Relaxed crystal structures

Y2BiI2 (P-3m1), relaxed in r2SCAN+rVV10:
{"group": "P-3m1", "cell": {"a": 4.358, "c": 10.717}, "sites": [["Bi", "1a", 0, 0, 0], ["Y", "2d", "1/3", "2/3", 0.162], ["I", "2d", "1/3", "2/3", 0.6597]]}

Lu2BiCl2 (P-3m1), relaxed in r2SCAN+rVV10:
{"group": "P-3m1", "cell": {"a": 4.089, "c": 9.235}, "sites": [["Bi", "1a", 0, 0, 0], ["Lu", "2d", "1/3", "2/3", 0.1938], ["Cl", "2d", "1/3", "2/3", 0.6481]]}

BiThSe (P4/nmm), relaxed in r2SCAN+rVV10:
{"group": "P4/nmm", "origin": 1, "cell": {"a": 4.351, "c": 8.835}, "sites": [["Bi", "2a", 0, 0, 0], ["Th", "2c", 0, 0.5, 0.296], ["Se", "2c", 0, 0.5, 0.634]]}

BiThTe (Immm), relaxed in r2SCAN+rVV10:
{"group": "Immm", "cell": {"a": 4.409, "b": 6.26, "c": 14.631}, "sites": [["Th", "4i", 0, 0, 0.1405], ["Te", "4j", 0.5, 0, 0.2964], ["Bi", "4h", 0, 0.2598, 0.5]]}

BiThTe (Cmcm), relaxed in r2SCAN+rVV10:
{"group": "Cmcm", "cell": {"a": 4.456, "b": 14.378, "c": 6.197}, "sites": [["Bi", "4a", 0, 0, 0], ["Th", "4c", 0, 0.6324, 0.25], ["Te", "4c", 0, 0.2896, 0.25]]}

AcBiI (Cmcm), relaxed in r2SCAN+rVV10:
{"group": "Cmcm", "cell": {"a": 4.73, "b": 15.381, "c": 6.433}, "sites": [["Bi", "4a", 0, 0, 0], ["Ac", "4c", 0, 0.6195, 0.25], ["I", "4c", 0, 0.2844, 0.25]]}

AcBiI (Cmcm), relaxed in vdW-DF3-opt2:
{"group": "Cmcm", "cell": {"a": 4.717, "b": 15.244, "c": 6.438}, "sites": [["Bi", "4a", 0, 0, 0], ["Ac", "4c", 0, 0.6204, 0.25], ["I", "4c", 0, 0.2859, 0.25]]}

AcBiBr (Cmcm), relaxed in vdW-DF3-opt2:
{"group": "Cmcm", "cell": {"a": 4.663, "b": 14.52, "c": 6.301}, "sites": [["Bi", "4a", 0, 0, 0], ["Ac", "4c", 0, 0.6293, 0.25], ["Br", "4c", 0, 0.2836, 0.25]]}

AcBiBr (Cmcm), relaxed in r2SCAN+rVV10:
{"group": "Cmcm", "cell": {"a": 4.672, "b": 14.658, "c": 6.284}, "sites": [["Bi", "4a", 0, 0, 0], ["Ac", "4c", 0, 0.6283, 0.25], ["Br", "4c", 0, 0.2818, 0.25]]}
